Relaxed structures: P4/mmm FePt(101) on P63/m AcBr3(10-10)

3 cells of FePt(101) on 1 of AcBr3(10-10), with [10-1] along [0001]; the film is strained by +2.2% and −1.2% in the plane and −0.6% along its normal. The learned potential PET-MAD placed the film on the substrate, for up to three pairs of terminations. DFT then relaxed up to 6 Å on each side of the interface, with the rest of the substrate held and the rest of the film rigid, and the same atoms of each slab alone.

The interface (6 Ac, 18 Br, 18 Fe and 18 Pt atoms), relaxed in r2SCAN+rVV10:
60
Lattice="4.706 0 0 0 8.0832 0 0 0 46.08" pbc="T T F"
Br 3.527 5.131 6.921
Br 3.53 1.901 8.346
Ac 1.177 4.107 8.756
Br 1.174 7.277 8.962
Br 3.533 4.882 10.754
Ac 3.524 0.008 10.948
Br 1.177 2.155 11.275
Br 1.177 6.784 12.664
Br 3.53 1.299 13.865
Br 3.53 5.933 15.34
Ac 1.177 0 15.598
Br 1.177 3.19 15.94
Br 3.53 0.852 17.589
Ac 3.53 4.042 17.931
Br 1.177 6.192 18.189
Br 1.177 2.743 19.665
Br 3.53 5.34 20.865
Br 3.548 1.876 22.496
Ac 1.193 4.047 22.58
Br 1.201 7.273 23.062
Br 3.554 4.804 24.497
Ac 3.564 8.077 25.211
Br 1.215 2.129 25.454
Br 1.225 6.265 26.318
Fe 1.024 2.051 28.31
Pt 3.406 0.74 28.412
Fe 0.991 4.751 28.484
Fe 0.987 7.568 28.464
Pt 3.428 3.419 28.552
Pt 3.376 6.128 28.632
Pt 1.53 0.757 30.593
Pt 1.485 3.428 30.591
Pt 1.497 6.136 30.647
Fe 3.847 2.09 30.704
Fe 3.846 4.759 30.744
Fe 3.851 7.508 30.725
Pt 4.645 0.747 32.839
Fe 2.274 2.098 32.83
Fe 2.262 4.771 32.831
Fe 2.27 7.494 32.827
Pt 4.645 3.435 32.852
Pt 4.631 6.135 32.856
Pt 3.03 0.745 35.017
Fe 0.677 2.092 35.017
Pt 3.03 3.44 35.017
Fe 0.677 4.787 35.017
Pt 3.03 6.134 35.017
Fe 0.677 7.481 35.017
Pt 1.379 0.745 37.202
Fe 3.732 2.092 37.202
Pt 1.379 3.44 37.202
Fe 3.732 4.787 37.202
Pt 1.379 6.134 37.202
Fe 3.732 7.481 37.202
Pt 4.433 0.745 39.387
Fe 2.08 2.092 39.387
Pt 4.433 3.44 39.387
Fe 2.08 4.787 39.387
Pt 4.433 6.134 39.387
Fe 2.08 7.481 39.387

The slab of P63/m AcBr3(10-10) alone (6 Ac and 18 Br atoms), relaxed in r2SCAN+rVV10:
24
Lattice="4.706 0 0 0 8.0832 0 0 0 33.6" pbc="T T F"
Br 3.527 5.131 6.957
Br 3.53 1.901 8.381
Ac 1.177 4.107 8.792
Br 1.174 7.277 8.998
Br 3.533 4.882 10.79
Ac 3.524 0.008 10.983
Br 1.177 2.155 11.31
Br 1.177 6.784 12.7
Br 3.53 1.299 13.9
Br 3.53 5.933 15.375
Ac 1.177 0 15.634
Br 1.177 3.19 15.976
Br 3.53 0.852 17.625
Ac 3.53 4.042 17.967
Br 1.177 6.192 18.225
Br 1.177 2.743 19.7
Br 3.53 5.34 20.9
Br 3.53 1.902 22.369
Ac 1.175 4.048 22.628
Br 1.176 7.236 22.892
Br 3.529 4.91 24.607
Ac 3.529 8.043 24.897
Br 1.175 2.173 25.225
Br 1.175 7.057 26.693

The strained slab of P4/mmm FePt(101) alone (18 Fe and 18 Pt atoms), relaxed in r2SCAN+rVV10:
36
Lattice="4.706 0 0 0 8.0832 0 0 0 24" pbc="T T F"
Fe 1.26 2.126 6.503
Fe 1.26 4.82 6.503
Fe 1.26 7.514 6.503
Pt 3.657 0.778 6.63
Pt 3.657 3.473 6.63
Pt 3.657 6.167 6.63
Pt 1.709 0.778 8.69
Pt 1.709 3.473 8.69
Pt 1.709 6.167 8.69
Fe 4.054 2.126 8.793
Fe 4.054 4.82 8.793
Fe 4.054 7.514 8.793
Pt 0.116 0.779 10.921
Fe 2.441 2.126 10.921
Pt 0.116 3.473 10.921
Fe 2.441 4.82 10.921
Pt 0.116 6.168 10.921
Fe 2.441 7.515 10.921
Pt 3.216 0.779 13.092
Fe 0.863 2.126 13.092
Pt 3.216 3.473 13.092
Fe 0.863 4.821 13.092
Pt 3.216 6.168 13.092
Fe 0.863 7.515 13.092
Pt 1.565 0.779 15.277
Fe 3.918 2.126 15.277
Pt 1.565 3.473 15.277
Fe 3.918 4.821 15.277
Pt 1.565 6.168 15.277
Fe 3.918 7.515 15.277
Pt 4.619 0.779 17.462
Fe 2.266 2.126 17.462
Pt 4.619 3.473 17.462
Fe 2.266 4.821 17.462
Pt 4.619 6.168 17.462
Fe 2.266 7.515 17.462
